Relaxed surfaces of Sc8CN3 (R-3m)

Miller indices refer to the conventional cell with roughly a = 6.5 Å, c = 16.1 Å. A slab's termination, or an adsorbate's site, needn't be the most stable one. Unless it was free, the lattice is the bulk crystal's, which may come from another functional.

A (10-14) slab (4 C, 12 N and 32 Sc atoms), relaxed in r2SCAN+rVV10 with the first 18 atoms held:
48
Lattice="6.4747 0 0 0 9.198 0 0 0 27.8766" pbc="T T F"
Sc 0 2.329 12.25
Sc 3.237 2.315 12.251
N 0 4.558 12.349
C 3.237 4.558 12.349
Sc 0 6.786 12.449
Sc 3.237 6.8 12.447
Sc 1.609 4.607 13.894
Sc 4.865 4.607 13.894
N 1.619 6.837 13.983
N 4.856 6.837 13.983
Sc 1.628 9.066 14.071
Sc 4.847 9.066 14.071
Sc 0 6.873 15.518
Sc 3.237 6.887 15.516
C 0 9.115 15.616
N 3.237 9.115 15.616
Sc 3.237 2.146 15.715
Sc 0 2.16 15.714
Sc 1.692 9.065 7.542
Sc 4.783 9.065 7.542
N 1.646 7.133 7.589
N 4.829 7.133 7.589
Sc 3.237 6.122 8.15
Sc 0 6.754 8.666
C 0 0.114 8.943
N 3.237 0.303 8.985
Sc 0 2.337 9.194
Sc 3.237 2.373 9.223
Sc 1.635 0.045 10.526
Sc 4.84 0.045 10.526
N 1.608 2.288 10.69
N 4.866 2.288 10.69
Sc 1.603 4.538 10.823
Sc 4.872 4.538 10.823
Sc 1.633 9.15 17.154
Sc 4.841 9.15 17.154
N 1.626 2.178 17.254
N 4.849 2.178 17.254
Sc 1.608 4.439 17.348
Sc 4.867 4.439 17.348
Sc 0 2.232 18.789
Sc 3.237 2.212 18.804
N 0 4.481 18.846
C 3.237 4.491 18.91
Sc 0 6.697 18.978
Sc 3.237 6.753 19.021
Sc 1.592 4.481 20.366
Sc 4.882 4.481 20.366

A (21-31) slab (5 C, 15 N and 40 Sc atoms), relaxed in r2SCAN+rVV10 with the first 20 atoms held:
60
Lattice="6.5331 0 0 -3.0923 14.1706 0 0 0 25.3866" pbc="T T F"
N 3.325 4.477 11.114
N -1.488 11.562 11.114
Sc 3.396 2.307 11.624
Sc -1.428 9.393 11.633
Sc -0.07 2.184 11.652
Sc 1.66 9.259 11.665
C 0 0 12.165
N 1.72 7.085 12.165
Sc 4.869 4.778 12.697
Sc 1.781 4.912 12.665
Sc 0.045 11.864 12.706
Sc 3.51 11.986 12.678
N 4.929 2.608 13.216
N 0.116 9.694 13.216
Sc 4.989 0.439 13.734
Sc 0.187 7.523 13.725
Sc 1.544 0.305 13.766
Sc 3.255 7.401 13.753
C 3.325 5.217 14.266
N -1.488 12.302 14.266
Sc 3.167 5.807 7.536
Sc -1.687 12.893 7.567
C 3.283 3.796 8.127
N -1.567 10.965 8.182
Sc 3.27 1.668 8.436
Sc -1.551 8.874 8.391
Sc 1.707 8.428 8.535
Sc -0.044 1.352 8.565
N 3.505 13.448 9.046
N 1.83 6.368 9.069
Sc 4.839 4.031 9.574
Sc 1.758 4.206 9.575
Sc 0.021 11.165 9.576
Sc 3.473 11.308 9.611
C 0.08 8.93 9.929
N 4.889 1.823 9.962
Sc 0.196 6.773 10.528
Sc 1.897 13.864 10.53
Sc 3.301 6.667 10.633
Sc -1.51 13.764 10.621
Sc 3.352 2.993 14.748
Sc -0.078 2.905 14.838
Sc -1.449 10.105 14.763
Sc 1.66 9.978 14.857
N 0.03 0.781 15.43
N 1.753 7.853 15.424
Sc 4.902 5.472 15.823
Sc 1.789 5.64 15.805
Sc 0.068 12.589 15.814
Sc 3.508 12.738 15.759
N 4.839 3.31 16.336
C 0.036 10.407 16.38
Sc 4.971 1.257 16.841
Sc 0.147 8.3 16.868
Sc 1.623 0.856 16.979
Sc 3.358 7.906 16.977
N 3.355 5.834 17.225
N -1.509 12.962 17.189
Sc 3.435 3.874 17.779
Sc -1.427 11.005 17.823

A (10-10) slab (6 C, 18 N and 48 Sc atoms), relaxed in r2SCAN+rVV10:
72
Lattice="6.4747 0 0 0 16.0736 0 0 0 26.1255" pbc="T T F"
Sc 1.65 6.401 7.471
Sc 4.817 6.448 7.501
N 1.562 10.452 7.805
Sc 3.166 9.398 8.273
C 6.472 5.347 8.376
N 3.23 5.359 8.437
Sc 0.03 9.373 8.366
Sc 3.235 1.078 8.462
Sc 6.473 1.113 8.502
Sc 1.631 4.071 9.299
Sc 4.835 4.074 9.292
Sc 1.607 11.817 9.258
Sc 4.884 11.856 9.336
N 1.629 0.003 9.355
N 4.842 0 9.353
C 3.29 10.648 10.226
Sc 6.471 14.838 10.248
Sc 0 6.532 10.253
Sc 3.235 6.549 10.271
N 6.466 10.643 10.274
Sc 3.238 14.851 10.286
Sc 1.632 1.24 11.202
Sc 4.839 1.241 11.202
N 1.615 5.312 11.187
N 4.856 5.313 11.186
Sc 4.884 9.44 11.218
Sc 1.626 9.458 11.222
Sc 3.235 4.118 12.122
Sc 6.473 4.122 12.125
Sc 0.02 11.932 12.096
Sc 3.256 11.929 12.097
C 6.473 16.065 12.136
N 3.235 16.072 12.152
Sc 1.606 6.58 13.045
Sc 4.868 6.576 13.046
N 1.639 10.712 13.061
N 4.876 10.72 13.065
Sc 1.631 14.855 13.079
Sc 4.843 14.852 13.081
Sc 3.236 1.236 14.001
Sc 6.473 1.24 14.003
C 3.236 5.367 13.99
N 6.473 5.36 13.974
Sc 0.019 9.502 14.028
Sc 3.257 9.499 14.029
N 1.618 0.045 14.939
N 4.852 0.046 14.938
Sc 1.602 4.117 14.923
Sc 4.869 4.117 14.923
Sc 1.647 11.991 14.907
Sc 4.863 11.974 14.903
Sc 0 6.58 15.839
Sc 3.233 6.594 15.877
C 0.052 10.783 15.9
N 3.229 10.788 15.852
Sc 3.237 14.9 15.872
Sc 6.472 14.883 15.854
Sc 1.597 1.284 16.834
Sc 4.869 1.287 16.827
N 1.604 5.358 16.773
N 4.867 5.355 16.77
Sc 1.647 9.576 16.789
Sc 4.844 9.615 16.868
Sc 3.236 4.245 17.624
C 3.235 0.011 17.749
N 6.467 -0.001 17.688
Sc 6.472 4.28 17.664
Sc 3.267 12.059 17.76
Sc 6.404 12.034 17.852
N 4.799 10.979 18.321
Sc 1.579 14.984 18.624
Sc 4.887 15.03 18.654

A (22-43) slab (7 C, 21 N and 56 Sc atoms), relaxed in r2SCAN+rVV10:
84
Lattice="11.2145 0 0 1.8691 11.1941 0 0 0 24.9247" pbc="T T F"
Sc 5.446 3.886 7.517
Sc 6.293 9.52 7.526
Sc 11.977 9.578 7.546
Sc 11.024 3.951 7.559
C 3.732 5.016 7.95
N 9.343 4.99 7.995
N 4.618 10.57 8.023
N 10.317 10.596 8.043
Sc 1.097 0.581 8.075
Sc 6.756 0.592 8.077
Sc 1.988 6.246 8.116
Sc 7.657 6.161 8.067
Sc 8.381 3.431 9.049
Sc 2.774 3.456 9.046
Sc 3.694 9.042 9.107
Sc 9.337 9.024 9.061
C 7.458 10.278 9.23
N 0.905 4.693 9.262
N 6.534 4.675 9.257
N 1.85 10.302 9.274
Sc 3.72 0.249 9.721
Sc 4.686 5.834 9.7
Sc 10.271 5.841 9.731
Sc 9.346 0.222 9.777
Sc 5.614 3.008 10.533
Sc 11.236 2.995 10.539
Sc 6.542 8.598 10.536
Sc 12.147 8.593 10.534
N 3.721 4.208 10.927
C 9.33 4.186 10.935
N 4.666 9.802 10.942
N 10.252 9.782 10.943
Sc 1.851 5.363 11.252
Sc 7.447 5.367 11.256
Sc 2.788 10.982 11.261
Sc 8.392 10.96 11.256
Sc 8.398 2.547 12.148
Sc 2.796 2.566 12.104
Sc 9.337 8.149 12.131
Sc 3.756 8.152 12.122
N 0.935 3.725 12.462
N 6.542 3.725 12.462
C 1.869 9.322 12.462
N 7.476 9.322 12.462
Sc 4.686 4.902 12.777
Sc 10.287 4.883 12.821
Sc 5.616 10.494 12.794
Sc 11.197 10.491 12.802
Sc 5.637 2.082 13.669
Sc 11.233 2.086 13.673
Sc 6.561 7.683 13.668
Sc 12.165 7.661 13.663
N 9.363 3.241 13.998
C 3.754 3.263 13.989
N 10.287 8.841 13.982
N 4.7 8.861 13.982
Sc 7.47 4.441 14.391
Sc 1.848 4.454 14.386
Sc 8.411 10.045 14.389
Sc 2.806 10.05 14.391
Sc 3.737 7.227 15.148
Sc 2.813 1.608 15.194
Sc 8.397 1.615 15.225
Sc 9.363 7.2 15.204
N 0.964 2.756 15.663
N 6.55 2.774 15.668
N 1.888 8.341 15.651
C 7.495 8.365 15.695
Sc 11.259 9.601 15.818
Sc 4.703 4.018 15.876
Sc 10.309 3.993 15.878
Sc 5.616 9.62 15.864
Sc 11.096 1.203 16.809
Sc 6.327 6.857 16.847
Sc 11.987 6.868 16.85
Sc 5.426 1.288 16.858
N 3.741 2.459 16.93
N 4.636 8.047 16.882
N 10.335 8.073 16.902
C 9.352 2.434 16.974
Sc 2.059 3.498 17.366
Sc 7.638 3.563 17.408
Sc 2.975 9.066 17.379
Sc 8.66 9.124 17.399

A (11-26) slab (5 C, 15 N and 40 Sc atoms), relaxed in r2SCAN+rVV10 with the first 24 atoms held:
60
Lattice="9.198 0 0 -4.5577 10.2466 0 0 0 26.0839" pbc="T T F"
Sc 4.673 2.091 11.404
Sc 2.393 7.201 11.397
N 2.444 2.11 11.491
N 0.165 7.233 11.491
Sc 0.214 2.129 11.578
Sc -2.063 7.265 11.585
Sc 2.408 4.133 12.43
Sc 0.116 9.251 12.442
C 0.165 4.165 12.523
N -2.114 9.288 12.523
Sc 7.12 4.196 12.616
Sc 4.855 9.325 12.604
Sc 2.393 1.065 13.461
Sc 0.116 6.2 13.468
N 0.165 1.096 13.555
Sc 7.135 1.128 13.649
N -2.114 6.22 13.555
Sc 4.855 6.239 13.642
Sc 0.116 3.114 14.506
Sc -2.15 8.243 14.494
N 7.084 3.151 14.587
C 4.805 8.274 14.587
Sc 4.855 3.188 14.668
Sc 2.563 8.306 14.68
Sc 4.689 4.253 7.523
Sc 2.491 9.47 7.609
N 6.826 0.998 8.52
Sc 4.74 1.074 8.507
C 4.541 6.105 8.452
Sc 2.447 6.215 8.534
Sc 7.056 2.912 9.22
Sc 4.814 8.063 9.241
N 4.809 3.157 9.359
N 2.536 8.307 9.368
Sc 2.456 3.163 9.519
Sc 0.164 8.262 9.493
Sc 6.974 0.007 10.424
Sc 4.701 5.124 10.381
C 4.7 0.038 10.452
N 2.437 5.171 10.465
Sc 2.448 0.072 10.578
Sc 0.193 5.211 10.553
Sc 0.146 0.08 15.511
Sc -2.137 5.183 15.489
N 7.09 0.098 15.61
N 4.827 5.217 15.609
Sc 2.589 5.273 15.641
Sc 4.835 0.122 15.655
Sc 7.063 2.101 16.586
Sc 4.826 7.231 16.592
N 2.428 7.21 16.704
C 4.72 2.091 16.765
Sc 0.187 7.433 16.838
Sc 2.455 2.382 16.86
Sc 4.801 4.218 17.547
N 2.71 4.316 17.537
N 0.451 9.337 17.526
Sc 2.524 9.305 17.518
Sc 4.771 0.826 18.529
Sc 2.534 6.069 18.48

A (12-38) slab (8 C, 24 N and 64 Sc atoms), relaxed in r2SCAN+rVV10 with the first 42 atoms held:
96
Lattice="9.198 0 0 0.0825 14.5039 0 0 0 27.865" pbc="T T F"
Sc 4.673 6.546 11.675
N 2.444 6.594 11.75
Sc 0.116 13.815 11.666
N 7.084 13.846 11.75
Sc 0.214 6.642 11.824
Sc 4.855 13.877 11.833
Sc 6.965 1.479 12.391
Sc 2.393 8.73 12.39
C 4.723 1.523 12.479
N 0.165 8.775 12.479
Sc 2.48 1.567 12.566
Sc 7.135 8.82 12.567
Sc 4.673 3.672 13.125
Sc 0.116 10.907 13.133
N 2.444 3.704 13.208
N 7.084 10.956 13.208
Sc 0.214 3.735 13.291
Sc 4.855 11.004 13.282
Sc 2.408 5.84 13.849
Sc 7.034 13.092 13.848
C 0.165 5.885 13.937
N 4.805 13.136 13.937
Sc 7.12 5.929 14.024
Sc 2.577 13.181 14.026
Sc 4.673 0.765 14.591
Sc 0.116 8.034 14.583
N 2.444 0.813 14.666
Sc 0.214 0.862 14.741
Sc 4.855 8.097 14.749
N 7.084 8.065 14.666
Sc 2.393 2.949 15.306
Sc 7.048 10.202 15.307
N 0.165 2.994 15.395
C 4.805 10.246 15.395
Sc 7.135 3.039 15.484
Sc 2.563 10.29 15.482
Sc 0.116 5.127 16.049
Sc 4.756 12.395 16.041
N 7.084 5.175 16.124
N 2.526 12.427 16.124
Sc 4.855 5.223 16.199
Sc 0.297 12.458 16.207
Sc 4.747 8.388 7.529
Sc 6.999 3.176 8.284
Sc 2.42 10.276 8.32
N 4.49 10.254 8.276
Sc 4.655 12.243 8.726
N 2.483 12.404 8.894
Sc 0.216 12.47 8.95
N 6.808 5.03 8.986
Sc 4.718 5.13 8.964
Sc 7.067 7.044 9.384
C 4.799 7.348 9.435
Sc 2.379 14.447 9.529
N 0.143 0.057 9.613
Sc 2.461 7.362 9.624
Sc 7.09 0.073 9.693
Sc 0.077 2.13 10.197
N 7.06 2.258 10.202
Sc 4.752 2.25 10.348
N 2.428 9.475 10.311
Sc 4.683 9.452 10.272
Sc 0.17 9.499 10.392
N 4.686 4.395 11.019
Sc 6.928 4.357 11.003
Sc 2.389 11.626 10.991
C 0.141 11.661 10.996
Sc 2.467 4.451 11.131
Sc 7.106 11.722 11.092
Sc 2.437 0.068 16.747
Sc 7.053 7.301 16.773
C 0.201 0.126 16.863
Sc 7.129 0.144 16.884
Sc 2.59 7.415 16.898
N 4.83 7.358 16.869
Sc 0.129 2.279 17.51
Sc 4.799 9.505 17.497
Sc 4.807 2.365 17.65
N 2.544 9.549 17.568
Sc 0.274 9.6 17.632
N 7.03 2.254 17.669
Sc 7.017 4.44 18.197
Sc 2.52 11.661 18.225
C 4.757 4.473 18.275
Sc 2.566 4.57 18.404
N 0.172 11.687 18.382
Sc 7.115 11.956 18.494
N 2.488 6.644 18.945
Sc 4.758 6.593 18.909
Sc 0.249 13.867 18.935
N 7.361 13.949 18.922
Sc 0.283 6.803 19.172
Sc 7.069 1.318 19.584
Sc 2.535 8.753 19.59
C 0.439 8.867 19.664
Sc 0.27 10.829 20.338

A (31-42) slab (7 C, 21 N and 56 Sc atoms), relaxed in r2SCAN+rVV10 with the first 30 atoms held:
84
Lattice="6.5331 0 0 0.2323 19.5007 0 0 0 27.0732" pbc="T T F"
Sc 6.462 3.178 12.031
Sc 3.394 3.296 11.989
N 1.72 8.119 12.007
Sc 6.58 12.942 12.026
Sc 3.512 13.06 11.984
N 1.837 17.869 12.007
Sc 1.897 15.762 12.739
N 6.533 1.075 12.771
Sc 4.869 5.888 12.803
Sc 1.781 6.018 12.757
C 6.649 10.825 12.771
Sc 4.985 15.632 12.785
N 4.929 3.781 13.534
Sc 0.186 8.709 13.516
N 5.045 13.532 13.534
Sc 0.304 18.473 13.511
Sc 3.253 8.59 13.557
Sc 3.371 18.354 13.553
Sc 1.544 1.544 14.312
Sc 4.989 1.674 14.266
N 3.325 6.488 14.298
Sc 1.66 11.301 14.329
Sc 5.105 11.431 14.284
C 3.441 16.238 14.298
Sc 3.396 4.385 15.038
Sc 3.51 14.121 15.043
Sc 6.463 4.266 15.079
N 1.72 9.194 15.061
Sc 6.578 14.003 15.084
N 1.837 18.944 15.061
Sc 3.281 6.316 7.638
Sc 1.766 18.783 8.329
N 3.271 4.468 8.395
Sc 1.981 9.246 8.489
Sc 3.294 2.438 8.858
N 1.909 7.18 8.937
Sc 6.514 2.082 9.006
Sc 6.616 11.907 9.132
N 1.854 16.907 9.171
Sc 1.802 14.871 9.612
C 0.075 0.029 9.703
Sc 1.738 5.025 9.745
N 0.363 9.87 9.661
Sc 4.863 4.819 9.789
Sc 4.992 14.479 9.785
Sc 0.254 7.746 10.338
N 4.894 2.665 10.389
N 5.138 12.488 10.491
Sc 0.276 17.422 10.497
Sc 3.324 7.546 10.591
Sc 3.37 17.272 10.567
Sc 5.148 10.359 11.132
N 3.398 15.11 11.148
Sc 4.99 0.613 11.174
Sc 1.564 0.496 11.276
C 3.325 5.401 11.293
Sc 1.735 10.229 11.344
Sc 1.729 7.078 15.716
N 6.643 11.917 15.778
Sc 1.856 16.811 15.787
C 0.048 2.187 15.942
Sc 4.832 6.955 15.931
Sc 4.984 16.72 15.889
Sc 6.645 9.799 16.447
Sc 0.099 0.007 16.547
N 4.814 4.838 16.549
Sc 3.411 19.352 16.531
N 5.085 14.668 16.678
Sc 3.188 9.586 16.778
Sc 4.963 2.83 17.28
Sc 1.682 12.295 17.32
Sc 5.119 12.517 17.275
N 3.375 17.286 17.32
C 3.082 7.417 17.422
Sc 1.685 2.409 17.474
N 1.686 0.346 17.912
Sc 3.444 5.399 18.036
Sc 3.465 15.266 18.006
N 1.474 10.124 18.101
Sc 6.694 14.98 18.177
Sc 1.367 8.039 18.568
C 0.156 12.893 18.696
Sc 2.035 17.995 18.73
Sc 0.147 10.973 19.462

A (20-25) slab (5 C, 15 N and 40 Sc atoms), relaxed in r2SCAN+rVV10 with the first 32 atoms held:
60
Lattice="6.4747 0 0 -3.2374 14.2185 0 0 0 28.4839" pbc="T T F"
Sc 1.628 0.307 11.666
Sc 4.847 0.307 11.666
Sc 0 7.412 11.676
Sc 3.237 7.427 11.678
Sc 1.609 4.96 12.582
Sc 4.865 4.96 12.582
Sc 0 12.073 12.572
Sc 3.237 12.058 12.57
C 0 0 13.18
N 3.237 0 13.18
N -1.619 7.109 13.18
N 1.619 7.109 13.18
Sc 3.237 2.146 13.789
Sc 0 2.16 13.791
Sc -1.628 9.259 13.778
Sc 1.628 9.259 13.778
Sc 0 6.792 14.683
Sc 3.237 6.806 14.685
Sc -1.609 13.912 14.695
Sc 1.609 13.912 14.695
N 1.619 1.843 15.293
N 4.856 1.843 15.293
C 0 8.952 15.293
N 3.237 8.952 15.293
Sc 1.609 3.992 15.891
Sc 4.865 3.992 15.891
Sc 0 11.112 15.904
Sc 3.237 11.098 15.902
Sc 0 1.54 16.798
Sc 3.237 1.525 16.796
Sc -1.628 8.645 16.808
Sc 1.628 8.645 16.808
Sc 3.237 3.582 7.649
Sc 0 3.759 7.622
N 1.613 3.453 8.937
N 4.862 3.453 8.937
Sc 1.589 5.598 9.542
Sc 4.885 5.598 9.542
Sc 3.237 12.697 9.731
Sc 0 12.753 9.71
Sc 0 3.134 10.454
Sc 3.237 3.102 10.471
N -1.605 12.45 10.997
N 1.605 12.45 10.997
N 0 5.254 11.089
C 3.237 5.273 11.05
N -1.619 10.819 17.396
N 1.619 10.819 17.396
N 0 3.561 17.461
C 3.237 3.608 17.492
Sc -1.612 12.956 18.035
Sc 1.612 12.956 18.035
Sc 1.595 3.324 18.795
Sc 4.88 3.324 18.795
Sc 0 10.458 18.879
Sc 3.237 10.45 18.896
N 0 12.52 19.546
C 3.237 12.542 19.595
Sc -1.585 12.349 20.917
Sc 1.585 12.349 20.917

A (12-32) slab (5 C, 15 N and 40 Sc atoms), relaxed in r2SCAN+rVV10 with the first 18 atoms held:
60
Lattice="9.198 0 0 4.4752 10.3197 0 0 0 25.2144" pbc="T T F"
Sc 9.165 8.18 11.549
Sc 2.329 3.007 11.554
N 4.558 3.101 11.585
Sc 6.786 3.196 11.616
Sc 4.426 8.342 11.622
N 11.394 8.261 11.585
N 2.279 1.043 12.61
Sc 9.247 0.956 12.591
Sc 4.508 1.13 12.629
Sc 6.873 6.11 12.579
C 9.115 6.203 12.61
Sc 11.358 6.296 12.641
Sc 4.607 4.063 13.598
N 6.837 4.144 13.635
Sc 11.445 9.21 13.603
N 4.475 9.304 13.635
Sc 9.066 4.225 13.671
Sc 6.704 9.399 13.666
Sc 4.838 5.939 7.441
Sc 8.94 6.084 7.577
N 6.905 5.954 7.703
Sc 9.39 9.112 8.396
Sc 2.372 3.956 8.456
C 4.558 4.119 8.525
Sc 4.194 9.291 8.488
Sc 6.81 4.083 8.671
N 11.373 9.111 8.707
N 9.122 7.201 9.414
Sc 6.892 7.092 9.514
Sc 9.304 2.038 9.562
Sc 4.477 2.148 9.601
N 2.257 2.16 9.606
Sc 11.364 7.204 9.591
C 9.191 0.007 10.423
Sc 2.251 0.122 10.531
Sc 11.407 10.224 10.529
Sc 4.596 5.061 10.555
N 6.826 5.145 10.593
Sc 9.084 5.22 10.576
Sc 2.294 2.016 14.637
C 4.561 2.096 14.631
Sc 6.814 2.182 14.656
Sc 9.152 7.133 14.701
Sc 4.436 7.339 14.724
N 11.397 7.229 14.779
Sc 6.911 5.085 15.589
N 9.127 5.097 15.647
Sc 11.278 5.229 15.626
Sc 0.027 0.022 15.668
N 2.277 0.063 15.825
Sc 4.523 0.161 15.762
Sc 4.606 3.201 16.552
C 4.463 8.41 16.596
N 6.839 3.178 16.684
Sc 8.989 3.3 16.734
Sc 11.555 8.282 16.698
Sc 6.567 8.44 16.774
Sc 2.469 1.223 17.634
N 4.519 1.379 17.587
Sc 6.581 1.39 17.742

A (10-11) slab (2 C, 6 N and 16 Sc atoms), relaxed in r2SCAN+rVV10 with the first 8 atoms held:
24
Lattice="6.4747 0 0 -3.2374 5.6745 0 0 0 25.4165" pbc="T T F"
C 0 0 11.381
N 3.237 0 11.381
Sc 3.237 1.765 12.744
Sc -1.609 4.826 12.672
Sc 1.609 4.826 12.672
Sc 0 1.778 12.752
N 1.619 0.923 14.028
N 4.856 0.923 14.028
Sc 0 0.386 7.716
Sc 3.237 0.359 7.678
N -1.607 5.116 8.643
N 1.607 5.116 8.643
Sc 3.237 4.014 9.816
Sc 0 4.039 9.851
Sc 1.637 0.982 10.212
Sc 4.838 0.982 10.212
Sc 0 5.63 15.193
Sc 3.237 5.623 15.155
Sc 1.609 2.577 15.591
Sc 4.865 2.577 15.591
N 0 1.426 16.727
C 3.237 1.473 16.793
Sc 1.593 0.497 17.743
Sc 4.881 0.497 17.743
